Relaxed structures from a DFT study of these cases:
- the reaction Zr* + F* + Hhfac(g) → Zr(hfac)* + HF(g) at the added Zr atom (originally bonded to 6 F) on β-ZrF4(100) with one added ZrF4 unit
- the added Zr atom (originally bonded to 6 F) carrying 1 hfac (the surface has 1 F fewer) on β-ZrF4(100) with one added ZrF4 unit
- the etch reaction ZrF4(s) + Hhfac(g) → ZrF3(hfac)(g) + HF(g) of bulk ZrF4 (C2/c)
- the reaction Zr* + 4 F* + Hhfac(g) → ZrF3(hfac)(g) + HF(g) at the added Zr atom (originally bonded to 6 F) on β-ZrF4(100) with one added ZrF4 unit
- the reaction Zr* + 4 F* → ZrF4(g) at the added Zr atom (originally bonded to 6 F) on β-ZrF4(100) with one added ZrF4 unit
- the reaction Zr(hfac)* + 3 F* → ZrF3(hfac)(g) at the added Zr atom (originally bonded to 6 F) on β-ZrF4(100) with one added ZrF4 unit

They can include metastable forms and reference structures, such as a clean host or a free molecule. Learned potentials proposed many of the starting structures, and made any amorphous part.

A slab (C5F137HO2Zr33), relaxed in r2SCAN+rVV10 with the first 54 atoms held:
178
Lattice="12.5928 0 0 3.1541 12.1914 0 0 0 35" pbc="T T F"
F 8.293 0.229 6.013
F 3.203 1.425 6
F 3.574 6.325 6.014
F 11.076 7.521 6
F 10.513 4.226 6.604
F 6.764 6.041 6.618
F 5.794 10.322 6.604
F 14.638 12.137 6.617
F 1.495 4.386 6.896
F 9.369 10.482 6.896
F 5.878 0.895 7.079
F 13.751 6.991 7.079
F 4.005 3.724 7.285
F 11.879 9.819 7.285
Zr 4.113 1.719 7.613
Zr 2.83 5.574 7.57
Zr 11.987 7.815 7.613
Zr 10.704 11.67 7.57
F 10.845 2.102 8.087
F 6.126 8.197 8.088
F 8.74 5.354 8.188
F 4.021 11.45 8.188
F 11.486 5.972 8.32
F 6.767 12.068 8.32
F 4.787 5.819 8.4
F 12.66 11.915 8.4
Zr 11.532 0.152 8.48
Zr 10.416 4.125 8.471
Zr 6.812 6.248 8.48
Zr 5.697 10.221 8.471
F 7.436 0.999 9.049
F 2.662 2.151 9
F 2.717 7.094 9.049
F 10.536 8.247 9.001
F 0.376 1.393 9.327
F 5.309 2.244 9.284
F 8.855 3.015 9.265
F 12.305 3.808 9.312
F 6.688 4.335 9.289
F 8.249 7.488 9.327
F 13.182 8.34 9.285
F 4.135 9.111 9.265
F 7.586 9.904 9.312
F 14.561 10.431 9.289
F 2.225 4.56 9.396
F 10.1 10.656 9.396
F 10.72 0.757 10.428
Zr 7.088 2.545 10.386
Zr 1.327 2.974 10.4
F 10.132 5.055 10.414
F 6.001 6.853 10.428
Zr 2.369 8.641 10.386
Zr 9.201 9.069 10.4
F 5.413 11.15 10.414
F 14.07 7.049 11.427
F 9.707 7.295 11.443
F 11.008 9.417 11.426
F 6.185 0.984 11.458
F 1.845 1.197 11.457
F 8.638 1.624 11.485
F 3.101 3.37 11.491
F 8.035 4.029 11.468
F 3.927 7.741 11.51
F 3.322 10.141 11.474
F 8.66 10.738 11.531
F 12.287 2.458 11.564
F 5.616 3.495 11.552
F 13.418 4.631 11.571
F 7.551 8.555 11.554
F 13.519 9.583 11.569
F 12.232 0.102 12.349
Zr 9.381 5.386 12.331
F 7.486 6.17 12.315
Zr 10.608 1.469 12.364
F 10.297 3.483 12.365
Zr 5.892 7.559 12.371
F 5.585 9.597 12.42
Zr 4.672 11.487 12.351
F 5.085 5.701 12.82
F 11.39 5.677 12.773
F 6.679 11.811 12.778
F 13.011 11.784 12.766
F 10.594 11.331 12.941
F 12.444 7.891 13.147
Zr 12.154 9.931 13.119
F 4.631 1.795 13.216
Zr 4.302 3.807 13.177
F 2.685 5.187 13.24
Zr 13.39 6 13.182
Zr 8.701 12.088 13.169
F 2.213 7.461 13.83
F 2.596 2.802 13.95
F 9.373 6.753 13.919
F 10.49 9.036 13.935
F 1.492 0.606 13.995
F 9.292 1.803 13.972
F 6.283 3.627 14.031
F 8.667 4.347 14.024
F 4.639 7.947 14.044
F 7.131 7.904 14.035
F 8.374 10.186 14.018
F 6.923 1.202 14.071
F 11.802 1.852 14.082
F 13.045 4.054 14.068
F 3.863 10.4 14.064
F 13.958 9.754 14.174
F 11.859 10.946 15.03
Zr 0.975 2.314 15.128
F 4.199 4.397 15.144
F 12.836 6.315 15.117
Zr 8.886 8.388 15.102
Zr 3.056 8.788 15.114
F 4.904 0.2 15.154
Zr 7.851 2.761 15.152
F 10.651 7.595 15.93
F 9.636 3.163 16.122
F 3.539 6.883 16.052
F 0.221 0.696 16.248
F 2.673 1.433 16.189
F 1.932 3.802 16.24
F 7.303 9.164 16.211
F 8.273 0.974 16.28
F 6.088 2.285 16.276
F 14.084 8.189 16.261
F 9.696 9.979 16.252
F 8.258 6.872 16.365
F 15.065 10.427 16.413
F 12.173 3.085 16.495
F 7.465 4.334 16.464
F 4.635 9.147 16.482
F 12.151 9.398 16.939
Zr 4.536 1.172 17.049
Zr 11.188 11.2 16.963
Zr 3.36 5.097 17.061
F 5.424 5.503 17.165
Zr 12.389 7.259 17.169
F 6.809 11.464 17.153
F 11.49 5.432 17.357
F 14.078 5.916 17.36
F 6.288 0.008 17.47
F 4.063 3.148 17.501
F 13.089 11.751 17.632
Zr 6.09 9.702 17.876
Zr 15.161 11.816 17.891
Zr 10.717 3.489 17.987
Zr 7.326 5.815 17.981
F 4.506 11.215 18.022
F 6.244 7.643 18.053
F 9.18 4.896 18.231
F 10.686 7.793 18.398
F 11.759 1.521 18.457
F 9.329 2.321 18.607
F 8.002 9.713 18.671
F 13.164 7.769 18.815
F 10.74 10.355 18.761
F 4.319 0.988 18.923
F 3.492 5.339 18.919
F 8.425 7.132 19.179
F 6.71 4.856 19.471
F 11.586 3.951 19.597
F 14.938 10.986 19.56
F 5.532 9.578 19.685
Zr 9.585 8.809 19.852
F 6.476 1.123 20.859
O 9.48 10.688 20.855
F 10.763 8.135 21.145
O 7.965 8.557 21.221
C 8.57 11.294 21.491
C 5.744 0.566 21.821
F 5.567 7.65 21.845
C 7.201 9.361 21.824
F 4.635 1.289 21.994
C 7.39 10.734 21.954
C 6.012 8.694 22.532
H 6.664 11.337 22.474
F 5.007 9.555 22.715
F 6.452 0.605 22.962
F 6.42 8.265 23.739

A slab (C5F137HO2Zr33), relaxed in r2SCAN+rVV10 with the first 54 atoms held:
178
Lattice="12.5928 0 0 3.1541 12.1914 0 0 0 35" pbc="T T F"
F 8.293 0.229 6.013
F 3.203 1.425 6
F 3.574 6.325 6.014
F 11.076 7.521 6
F 10.513 4.226 6.604
F 6.764 6.041 6.618
F 5.794 10.322 6.604
F 14.638 12.137 6.617
F 1.495 4.386 6.896
F 9.369 10.482 6.896
F 5.878 0.895 7.079
F 13.751 6.991 7.079
F 4.005 3.724 7.285
F 11.879 9.819 7.285
Zr 4.113 1.719 7.613
Zr 2.83 5.574 7.57
Zr 11.987 7.815 7.613
Zr 10.704 11.67 7.57
F 10.845 2.102 8.087
F 6.126 8.197 8.088
F 8.74 5.354 8.188
F 4.021 11.45 8.188
F 11.486 5.972 8.32
F 6.767 12.068 8.32
F 4.787 5.819 8.4
F 12.66 11.915 8.4
Zr 11.532 0.152 8.48
Zr 10.416 4.125 8.471
Zr 6.812 6.248 8.48
Zr 5.697 10.221 8.471
F 7.436 0.999 9.049
F 2.662 2.151 9
F 2.717 7.094 9.049
F 10.536 8.247 9.001
F 0.376 1.393 9.327
F 5.309 2.244 9.284
F 8.855 3.015 9.265
F 12.305 3.808 9.312
F 6.688 4.335 9.289
F 8.249 7.488 9.327
F 13.182 8.34 9.285
F 4.135 9.111 9.265
F 7.586 9.904 9.312
F 14.561 10.431 9.289
F 2.225 4.56 9.396
F 10.1 10.656 9.396
F 10.72 0.757 10.428
Zr 7.088 2.545 10.386
Zr 1.327 2.974 10.4
F 10.132 5.055 10.414
F 6.001 6.853 10.428
Zr 2.369 8.641 10.386
Zr 9.201 9.069 10.4
F 5.413 11.15 10.414
F 14.086 7.045 11.432
F 9.706 7.292 11.437
F 6.189 0.983 11.463
F 1.84 1.194 11.458
F 8.638 1.628 11.483
F 3.103 3.36 11.485
F 5.613 3.491 11.546
F 8.031 4.035 11.468
F 3.929 7.746 11.512
F 10.988 9.42 11.456
F 3.318 10.145 11.475
F 8.66 10.747 11.523
F 12.286 2.457 11.561
F 13.417 4.627 11.578
F 7.553 8.557 11.555
F 13.512 9.586 11.558
Zr 9.384 5.389 12.331
F 7.491 6.176 12.327
F 12.225 0.099 12.362
Zr 10.608 1.47 12.36
F 10.295 3.484 12.364
Zr 5.893 7.559 12.373
F 5.582 9.595 12.414
Zr 4.669 11.485 12.351
F 5.084 5.7 12.809
F 11.393 5.675 12.766
F 6.675 11.802 12.784
F 12.997 11.786 12.751
F 10.584 11.305 12.992
F 12.459 7.891 13.115
Zr 12.167 9.93 13.135
F 4.626 1.792 13.224
Zr 4.3 3.806 13.168
F 2.685 5.185 13.218
Zr 13.39 6.004 13.188
Zr 8.696 12.08 13.169
F 2.589 2.806 13.948
F 9.395 6.77 13.916
F 2.211 7.437 13.87
F 1.489 0.609 13.991
F 6.923 1.207 14.047
F 9.297 1.798 13.966
F 6.28 3.637 14.017
F 8.666 4.354 14.024
F 4.634 7.941 14.047
F 7.121 7.918 14.039
F 10.555 9.011 14.021
F 8.388 10.147 13.992
F 11.807 1.872 14.076
F 13.054 4.081 14.096
F 13.994 9.753 14.148
F 3.883 10.401 14.071
F 4.904 0.161 15.145
Zr 0.974 2.309 15.128
Zr 7.847 2.754 15.133
F 4.184 4.42 15.128
F 12.76 6.359 15.114
Zr 8.881 8.387 15.112
Zr 3.071 8.794 15.129
F 11.922 10.94 15.053
F 9.634 3.165 16.109
F 3.543 6.914 16.089
F 10.553 7.593 16.078
F 0.211 0.697 16.242
F 2.671 1.407 16.183
F 6.06 2.278 16.221
F 14.061 8.208 16.238
F 9.699 10.028 16.22
F 8.269 0.982 16.266
F 1.937 3.773 16.254
F 8.158 6.81 16.268
F 7.352 9.157 16.275
F 15.074 10.424 16.421
F 12.169 3.092 16.492
F 7.442 4.284 16.47
F 4.665 9.173 16.488
Zr 4.535 1.173 17.043
Zr 3.355 5.095 17.048
F 12.12 9.392 16.994
Zr 11.183 11.214 16.972
F 5.41 5.497 17.138
Zr 12.407 7.261 17.183
F 6.844 11.453 17.211
F 14.064 5.899 17.301
F 11.49 5.444 17.396
F 6.291 0.05 17.455
F 4.07 3.161 17.479
F 13.097 11.755 17.626
Zr 7.306 5.801 17.937
Zr 6.103 9.696 17.926
Zr 15.167 11.816 17.901
Zr 10.709 3.479 17.975
F 4.511 11.217 18.03
F 6.203 7.639 18.064
F 9.157 4.859 18.215
F 11.779 1.525 18.461
F 9.338 2.287 18.588
F 10.813 7.807 18.562
F 13.284 7.754 18.786
F 8.06 9.696 18.754
F 10.655 10.434 18.767
F 4.348 1.053 18.917
F 3.473 5.355 18.904
F 8.421 7.117 19.03
F 6.698 4.91 19.483
F 11.542 3.952 19.604
F 14.926 10.975 19.56
F 5.556 9.615 19.721
Zr 9.591 8.78 19.884
O 10.248 7.138 21.067
O 7.916 8.52 21.158
F 5.311 7.2 21.256
F 10.301 9.866 21.252
C 9.645 6.37 21.864
C 7.537 7.543 21.868
F 9.997 4.052 22.057
F 11.757 5.322 22.137
C 8.309 6.455 22.246
C 6.063 7.604 22.291
C 10.483 5.231 22.472
F 5.708 8.84 22.622
H 7.893 5.702 22.898
F 5.81 6.795 23.327
F 10.387 5.262 23.812

A slab (C5F137HO2Zr33), relaxed in r2SCAN+rVV10 with the first 54 atoms held:
178
Lattice="12.5928 0 0 3.1541 12.1914 0 0 0 35" pbc="T T F"
F 8.293 0.229 6.013
F 3.203 1.425 6
F 3.574 6.325 6.014
F 11.076 7.521 6
F 10.513 4.226 6.604
F 6.764 6.041 6.618
F 5.794 10.322 6.604
F 14.638 12.137 6.617
F 1.495 4.386 6.896
F 9.369 10.482 6.896
F 5.878 0.895 7.079
F 13.751 6.991 7.079
F 4.005 3.724 7.285
F 11.879 9.819 7.285
Zr 4.113 1.719 7.613
Zr 2.83 5.574 7.57
Zr 11.987 7.815 7.613
Zr 10.704 11.67 7.57
F 10.845 2.102 8.087
F 6.126 8.197 8.088
F 8.74 5.354 8.188
F 4.021 11.45 8.188
F 11.486 5.972 8.32
F 6.767 12.068 8.32
F 4.787 5.819 8.4
F 12.66 11.915 8.4
Zr 11.532 0.152 8.48
Zr 10.416 4.125 8.471
Zr 6.812 6.248 8.48
Zr 5.697 10.221 8.471
F 7.436 0.999 9.049
F 2.662 2.151 9
F 2.717 7.094 9.049
F 10.536 8.247 9.001
F 0.376 1.393 9.327
F 5.309 2.244 9.284
F 8.855 3.015 9.265
F 12.305 3.808 9.312
F 6.688 4.335 9.289
F 8.249 7.488 9.327
F 13.182 8.34 9.285
F 4.135 9.111 9.265
F 7.586 9.904 9.312
F 14.561 10.431 9.289
F 2.225 4.56 9.396
F 10.1 10.656 9.396
F 10.72 0.757 10.428
Zr 7.088 2.545 10.386
Zr 1.327 2.974 10.4
F 10.132 5.055 10.414
F 6.001 6.853 10.428
Zr 2.369 8.641 10.386
Zr 9.201 9.069 10.4
F 5.413 11.15 10.414
F 14.075 7.052 11.434
F 9.707 7.296 11.445
F 11.003 9.426 11.437
F 6.192 0.981 11.461
F 1.841 1.195 11.456
F 8.639 1.627 11.483
F 3.101 3.361 11.487
F 5.615 3.495 11.546
F 8.034 4.033 11.468
F 3.928 7.743 11.511
F 3.319 10.141 11.475
F 8.666 10.741 11.531
F 12.288 2.457 11.564
F 13.414 4.632 11.566
F 7.552 8.556 11.556
F 13.513 9.584 11.562
Zr 9.383 5.387 12.332
F 7.49 6.175 12.323
Zr 4.67 11.486 12.35
F 12.227 0.098 12.353
Zr 10.609 1.469 12.361
F 10.299 3.484 12.366
Zr 5.892 7.559 12.372
F 5.583 9.595 12.417
F 5.085 5.701 12.811
F 11.392 5.681 12.765
F 6.676 11.807 12.773
F 13.001 11.785 12.763
F 10.59 11.32 12.986
Zr 12.16 9.928 13.128
F 4.628 1.793 13.208
Zr 4.301 3.806 13.169
F 2.684 5.182 13.212
Zr 13.391 5.998 13.184
F 12.457 7.894 13.151
Zr 8.695 12.084 13.17
F 9.382 6.75 13.93
F 2.217 7.438 13.863
F 10.497 9.019 13.942
F 1.492 0.61 13.989
F 9.29 1.799 13.965
F 2.603 2.802 13.961
F 6.275 3.632 14.025
F 8.667 4.343 14.021
F 4.634 7.944 14.048
F 7.126 7.908 14.044
F 8.367 10.174 14.01
F 6.914 1.206 14.065
F 11.8 1.853 14.081
F 13.051 4.052 14.063
F 13.995 9.757 14.144
F 3.88 10.404 14.068
F 4.883 0.191 15.147
Zr 0.972 2.308 15.128
Zr 7.849 2.754 15.141
F 4.182 4.436 15.124
F 12.804 6.312 15.112
Zr 8.885 8.393 15.103
Zr 3.063 8.799 15.121
F 11.905 10.893 15.061
F 10.635 7.625 15.985
F 9.633 3.149 16.123
F 3.537 6.929 16.1
F 0.212 0.689 16.242
F 2.658 1.419 16.201
F 1.925 3.798 16.236
F 14.04 8.208 16.232
F 7.34 9.176 16.248
F 9.707 10.006 16.224
F 8.274 0.969 16.263
F 6.077 2.296 16.252
F 8.24 6.859 16.343
F 7.469 4.322 16.448
F 15.059 10.42 16.427
F 12.167 3.086 16.485
F 4.659 9.192 16.469
Zr 4.534 1.185 17.046
Zr 3.348 5.103 17.046
Zr 11.181 11.207 16.984
F 5.41 5.481 17.13
F 12.131 9.4 17.058
Zr 12.395 7.255 17.172
F 6.84 11.468 17.228
F 11.462 5.444 17.325
F 14.061 5.912 17.328
F 6.285 0.042 17.437
F 4.054 3.168 17.472
F 13.09 11.765 17.635
Zr 7.297 5.801 17.949
Zr 6.103 9.695 17.907
Zr 15.164 11.817 17.9
Zr 10.717 3.499 17.977
F 6.183 7.633 18.004
F 4.507 11.208 18.041
F 9.169 4.893 18.237
F 11.762 1.523 18.452
F 10.708 7.766 18.487
F 9.346 2.334 18.64
F 8.06 9.675 18.732
F 13.181 7.716 18.829
F 10.62 10.438 18.774
F 4.375 1.071 18.922
F 3.48 5.358 18.903
F 8.31 7.117 19.135
F 11.689 3.973 19.526
F 6.68 4.85 19.452
F 14.921 10.985 19.564
F 5.563 9.563 19.704
Zr 9.591 8.758 19.878
O 10.108 7.039 21.031
O 7.964 8.717 21.231
F 10.51 9.708 21.223
F 9.65 4.056 21.476
F 5.221 7.588 21.781
C 9.44 6.354 21.852
C 7.533 7.83 22.022
F 11.416 5.093 22.204
C 10.097 5.034 22.285
C 8.177 6.648 22.357
C 6.14 8.106 22.607
F 5.919 9.408 22.736
H 7.715 5.969 23.056
F 9.759 4.71 23.54
F 5.991 7.526 23.806

A slab (C5F137HO2Zr33), relaxed in r2SCAN+rVV10 with the first 54 atoms held:
178
Lattice="12.5928 0 0 3.1541 12.1914 0 0 0 35" pbc="T T F"
F 8.293 0.229 6.013
F 3.203 1.425 6
F 3.574 6.325 6.014
F 11.076 7.521 6
F 10.513 4.226 6.604
F 6.764 6.041 6.618
F 5.794 10.322 6.604
F 14.638 12.137 6.617
F 1.495 4.386 6.896
F 9.369 10.482 6.896
F 5.878 0.895 7.079
F 13.751 6.991 7.079
F 4.005 3.724 7.285
F 11.879 9.819 7.285
Zr 4.113 1.719 7.613
Zr 2.83 5.574 7.57
Zr 11.987 7.815 7.613
Zr 10.704 11.67 7.57
F 10.845 2.102 8.087
F 6.126 8.197 8.088
F 8.74 5.354 8.188
F 4.021 11.45 8.188
F 11.486 5.972 8.32
F 6.767 12.068 8.32
F 4.787 5.819 8.4
F 12.66 11.915 8.4
Zr 11.532 0.152 8.48
Zr 10.416 4.125 8.471
Zr 6.812 6.248 8.48
Zr 5.697 10.221 8.471
F 7.436 0.999 9.049
F 2.662 2.151 9
F 2.717 7.094 9.049
F 10.536 8.247 9.001
F 0.376 1.393 9.327
F 5.309 2.244 9.284
F 8.855 3.015 9.265
F 12.305 3.808 9.312
F 6.688 4.335 9.289
F 8.249 7.488 9.327
F 13.182 8.34 9.285
F 4.135 9.111 9.265
F 7.586 9.904 9.312
F 14.561 10.431 9.289
F 2.225 4.56 9.396
F 10.1 10.656 9.396
F 10.72 0.757 10.428
Zr 7.088 2.545 10.386
Zr 1.327 2.974 10.4
F 10.132 5.055 10.414
F 6.001 6.853 10.428
Zr 2.369 8.641 10.386
Zr 9.201 9.069 10.4
F 5.413 11.15 10.414
F 6.208 0.953 11.426
F 1.826 1.186 11.442
F 14.066 7.05 11.442
F 8.64 1.645 11.49
F 3.086 3.333 11.502
F 8.03 4.054 11.465
F 13.382 4.648 11.524
F 9.696 7.288 11.453
F 3.913 7.736 11.502
F 10.98 9.447 11.47
F 3.309 10.148 11.473
F 8.676 10.74 11.537
F 12.281 2.457 11.564
F 5.63 3.486 11.564
F 7.554 8.557 11.553
F 13.502 9.556 11.56
Zr 4.663 11.488 12.345
F 12.211 0.092 12.384
Zr 10.602 1.463 12.372
F 10.293 3.488 12.395
Zr 9.376 5.385 12.356
F 7.485 6.187 12.375
Zr 5.89 7.56 12.358
F 5.564 9.58 12.383
F 12.966 11.775 12.742
F 5.083 5.694 12.758
F 11.39 5.693 12.759
F 6.664 11.788 12.763
F 4.595 1.79 13.117
F 2.683 5.153 13.12
Zr 13.396 5.974 13.142
F 10.561 11.298 13.128
Zr 8.682 12.1 13.149
Zr 4.31 3.818 13.182
F 12.498 7.889 13.225
Zr 12.163 9.919 13.176
F 2.219 7.318 13.941
F 10.461 8.934 13.911
F 1.513 0.67 13.953
F 6.882 1.299 13.951
F 9.29 1.769 13.986
F 13.096 4.019 14.002
F 8.629 4.301 14.046
F 9.383 6.735 13.965
F 4.604 7.886 14.007
F 7.087 7.989 14.048
F 14.14 9.746 14.038
F 8.303 10.183 14.007
F 11.798 1.878 14.076
F 2.699 2.835 14.089
F 6.203 3.657 14.116
F 3.951 10.421 14.069
F 4.861 0.243 15.099
Zr 0.975 2.315 15.133
F 4.155 4.642 15.118
F 12.743 6.215 15.092
Zr 8.846 8.459 15.089
Zr 3.079 8.789 15.078
F 12.025 10.623 15.091
Zr 7.823 2.696 15.167
F 8.058 6.743 16.101
F 13.938 8.217 16.126
F 9.745 10.077 16.088
F 0.175 0.653 16.156
F 8.118 0.84 16.17
F 9.602 3.035 16.18
F 1.887 3.914 16.246
F 3.547 7.025 16.249
F 10.499 7.65 16.189
F 4.827 9.201 16.239
F 2.577 1.455 16.25
F 6.054 2.246 16.278
F 12.184 3.056 16.487
F 7.477 4.252 16.537
F 7.473 9.14 16.453
F 15.233 10.242 16.508
Zr 4.487 1.121 17.046
Zr 12.359 7.189 17.013
F 13.281 11.802 16.999
Zr 3.365 5.121 17.057
F 11.352 5.383 17.123
F 6.721 11.435 17.052
Zr 11.182 11.164 17.169
F 5.455 5.446 17.255
F 12.144 9.322 17.306
F 4.039 3.169 17.402
F 14.075 6.043 17.442
F 9.306 12.145 17.511
Zr 7.413 5.903 17.84
Zr 15.103 11.833 17.82
Zr 5.934 9.712 17.878
Zr 10.725 3.492 17.982
F 6.245 7.634 18.019
F 4.48 11.309 18.061
F 9.16 4.925 18.296
F 11.732 1.532 18.442
F 8.676 7.393 18.577
F 10.112 9.795 18.629
F 9.348 2.422 18.749
F 4.105 1 18.888
F 3.497 5.323 18.939
F 12.13 7.248 18.875
F 11.624 11.815 18.88
F 7.499 9.925 19.115
F 4.87 9.221 19.389
F 14.655 10.909 19.395
F 11.742 4.048 19.471
O 6.801 5.413 19.725
F 5.28 3.291 19.884
Zr 9.123 8.877 20.125
C 5.931 5.428 20.657
O 7.394 7.91 20.907
C 5.328 4.051 20.974
F 10.297 7.662 20.959
C 5.565 6.514 21.424
F 9.182 10.28 21.385
F 4.111 4.142 21.502
C 6.284 7.714 21.451
F 6.133 3.451 21.866
F 6.171 10.035 21.891
H 4.703 6.416 22.067
C 5.742 8.858 22.333
F 4.412 8.862 22.373
F 6.202 8.681 23.584

A molecule (C5F9HO2Zr), relaxed in r2SCAN+rVV10:
18
C5F9HO2Zr
Zr 2.408 0.822 0.512
F 2.481 1.375 2.324
F 3.616 -0.572 0.076
F 3.219 2.307 -0.358
O 0.93 -0.699 1.094
C -0.241 -0.993 0.749
C -0.841 -2.191 1.502
F -0.07 -3.267 1.331
F -2.075 -2.485 1.077
F -0.902 -1.916 2.809
C -0.997 -0.334 -0.223
C -0.449 0.748 -0.891
C -1.267 1.484 -1.961
F -2.483 0.95 -2.12
F -1.414 2.766 -1.615
F -0.629 1.433 -3.134
O 0.71 1.236 -0.722
H -1.997 -0.663 -0.451

A molecule (C5F9HO2Zr), relaxed in r2SCAN+rVV10:
18
C5F9HO2Zr
Zr 0.49 2.573 -0.293
F -0.727 3.943 0.219
F 0.695 2.934 -2.143
F 2.004 3.01 0.76
O 1.374 0.587 -0.642
C 1.013 -0.597 -0.444
C 2 -1.703 -0.863
F 3.112 -1.2 -1.376
F 1.427 -2.504 -1.775
F 2.318 -2.458 0.201
C -0.2 -0.999 0.119
C -1.124 -0.047 0.511
C -2.444 -0.546 1.125
F -3.083 -1.343 0.253
F -2.191 -1.27 2.228
F -3.246 0.456 1.451
O -0.999 1.212 0.42
H -0.418 -2.049 0.248
